Relaxed crystal structures

NiV2O6 (Pbcn), relaxed in r2SCAN+U+rVV10:
{"group": "Pbcn", "cell": {"a": 13.33, "b": 5.51, "c": 4.775}, "sites": [["Ni", "4c", 0, 0.1623, 0.25], ["V", "8d", 0.1617, 0.3195, 0.7441], ["O", "8d", 0.0829, 0.1245, 0.9008], ["O", "8d", 0.0961, 0.3947, 0.4377], ["O", "8d", 0.2461, 0.3679, 0.0901]]}

BaPr2NiO5 (Immm), relaxed in r2SCAN+U+rVV10:
{"group": "Immm", "cell": {"a": 3.842, "b": 5.959, "c": 11.792}, "sites": [["Ba", "2a", 0, 0, 0], ["Pr", "4j", 0.5, 0, 0.2976], ["Ni", "2c", 0.5, 0.5, 0], ["O", "2d", 0.5, 0, 0.5], ["O", "8l", 0, 0.2422, 0.3575]]}

Li5Ni2CoMn2O10 (P1), relaxed in r2SCAN+U+rVV10:
{"group": "P1", "cell": {"a": 4.986, "b": 5.746, "c": 6.431, "alpha": 103.42, "beta": 97.53, "gamma": 106.74}, "sites": [["Li", "1a", 0, 0, 0], ["Li", "1a", 0.1844, 0.4027, 0.3961], ["Li", "1a", 0.3876, 0.801, 0.8041], ["Li", "1a", 0.5876, 0.202, 0.1956], ["Li", "1a", 0.7902, 0.5994, 0.5953], ["Ni", "1a", 0.189, 0.9011, 0.3986], ["Ni", "1a", 0.989, 0.5014, -0.0017], ["Co", "1a", 0.3891, 0.301, 0.7991], ["Mn", "1a", 0.5879, 0.6986, 0.1954], ["Mn", "1a", 0.79, 0.1041, 0.6011], ["O", "1a", 0.0849, 0.978, 0.7], ["O", "1a", 0.0876, 0.4231, 0.6934], ["O", "1a", 0.3073, 0.8412, 0.106], ["O", "1a", 0.31, 0.3673, 0.0917], ["O", "1a", 0.5031, 0.2466, 0.5231], ["O", "1a", 0.5129, 0.7665, 0.4884], ["O", "1a", 0.6684, 0.6379, 0.9108], ["O", "1a", 0.6779, 0.1521, 0.873], ["O", "1a", 0.8666, 0.0378, 0.3078], ["O", "1a", 0.8705, 0.5621, 0.2907]]}

NiWO4 (P2/c), relaxed in r2SCAN+U+rVV10:
{"group": "P2/c", "cell": {"a": 4.59, "b": 5.655, "c": 4.905, "beta": 89.87}, "sites": [["Ni", "2e", 0, 0.1581, 0.25], ["W", "2f", 0.5, 0.6802, 0.25], ["O", "4g", 0.242, 0.1217, 0.5959], ["O", "4g", 0.2795, 0.3924, 0.0685]]}

ZnNi9O10 (P-1), relaxed in r2SCAN+U+rVV10:
{"group": "P-1", "cell": {"a": 5.121, "b": 5.906, "c": 6.604, "alpha": 102.81, "beta": 97.42, "gamma": 106.81}, "sites": [["Zn", "1a", 0, 0, 0], ["Ni", "1c", 0, 0.5, 0], ["Ni", "2i", 0.2002, 0.4004, 0.4005], ["Ni", "2i", 0.2008, 0.8998, 0.3997], ["Ni", "2i", 0.3987, 0.3, 0.7992], ["Ni", "2i", 0.3998, 0.7996, 0.7998], ["O", "2i", 0.0995, 0.4504, 0.7002], ["O", "2i", 0.1005, 0.9493, 0.6976], ["O", "2i", 0.3017, 0.3524, 0.101], ["O", "2i", 0.3025, 0.849, 0.1009], ["O", "2i", 0.5002, 0.7497, 0.5009]]}
